Relaxed point defects in HfSi2O6 (C2/c)

Each is one defect in a periodic cell, named by the atoms that it adds and removes. Nearby atoms may have rearranged, and its site needn't be the most stable one. Unless it was free, the lattice is the bulk crystal's, which may come from another functional.

One Si vacancy (Hf12O72Si23, net moment 2 μB), relaxed in r2SCAN:
107
Lattice="-4.8785 0 8.9959 2.376 0 18.0627 10.945 12.907 -8.9604" pbc="T T T"
O 9.323 12.028 -5.345
Si 8.707 10.659 -4.75
O 7.32 10.891 -3.943
Si 3.794 4.434 -2.699
O 5.852 7.698 -1.395
O 9.241 12.224 -1.316
O 3.62 4.98 -1.237
O 7.083 11.121 -0.844
O 1.033 1.58 -0.475
Hf 3.007 6.36 0.148
Hf 8.943 10.549 0.178
Si 5.903 10.648 0.188
O 5.052 6.364 0.735
O 5.418 11.944 0.98
O 6.885 9.684 1.099
O 8.541 12.065 1.452
O 2.951 5.132 1.645
Si 7.619 8.334 1.729
Si 8.382 12.778 2.857
O 0.873 0.716 3.018
O 3.503 9.68 2.982
O 0.893 3.732 3.153
O 0.732 4.923 3.213
O 7.125 7.917 3.164
O 4.675 6.396 3.711
O 2.269 7.484 3.859
O 8.414 11.686 4.07
Hf 6.603 6.507 4.526
Hf 0.502 1.908 4.731
Si 3.377 6.676 4.689
Si 9.59 10.784 4.733
O 2.479 2.31 5.101
O 4.937 9.946 5.194
O 2.784 5.304 5.255
O 8.978 9.604 5.608
O 10.569 11.771 5.639
O 3.93 7.583 5.912
O 0.011 0.595 5.998
O 0.322 3.568 6.008
O 6.472 7.997 6.11
Si 4.996 8.746 6.287
Hf 2.356 4 6.641
Hf 8.497 8.182 6.874
Hf -3.652 0.104 7.204
O 4.234 3.606 7.402
Si -0.247 0.007 7.471
O 4.674 9.312 7.741
O 6.99 11.852 7.794
O 1.865 5.276 7.979
O 2.089 2.424 8.065
O 5.784 5.552 8.272
O 7.979 9.439 8.276
O -0.24 1.23 8.536
Si 1.419 6.614 8.715
Si 7.448 10.79 8.934
Si 0.937 2.107 9.186
O 2.646 7.174 9.612
O 6.126 10.428 9.827
O 8.577 11.517 9.842
O 0.428 3.379 9.947
O 1.902 1.167 10.128
O 3.587 3.563 10.345
O 6.76 6.961 10.297
O 4.254 8.954 10.617
Si 8.67 12.765 10.872
Hf -0.117 4.75 11.258
Hf 6.24 8.683 11.261
Si 3.384 4.167 11.809
Si 9.564 8.617 11.757
O 2 5.026 12.014
O 8.109 9.394 11.99
O -1.389 0.958 12.081
O 4.59 5.185 12.222
O 8.113 12.389 12.3
O -0.487 3.39 12.629
O 5.581 7.607 12.725
O 5.844 10.328 12.652
O 3.398 2.92 12.878
Si -0.996 2.029 13.238
Si 5.029 6.263 13.358
Hf 7.743 10.882 13.647
O 0.086 1.406 14.257
O 6.197 5.633 14.276
O 3.701 6.595 14.284
O 1.036 5.065 14.72
O 4.995 3.403 14.936
O 7.274 9.466 14.965
Si 0.228 0.21 15.34
O 7.844 12.597 15.457
Si 0.776 4.393 16.126
O 1.847 3.197 16.401
Si 7.025 8.741 16.356
O 5.603 7.932 16.496
O -0.425 0.639 16.728
O 3.452 6.461 17.283
O 7.072 9.857 17.566
Si 2.357 2.798 17.89
Hf -0.945 2.045 18.095
Si 2.215 5.83 18.183
O 2.707 4.263 18.583
O 1.137 2.082 18.757
O 4.863 7.97 19.317
O -0.758 0.523 19.69
Hf 1.205 0.395 20.294
O 1.015 1.984 21.886
Si -0.332 2.315 22.826
O -0.741 0.996 23.623
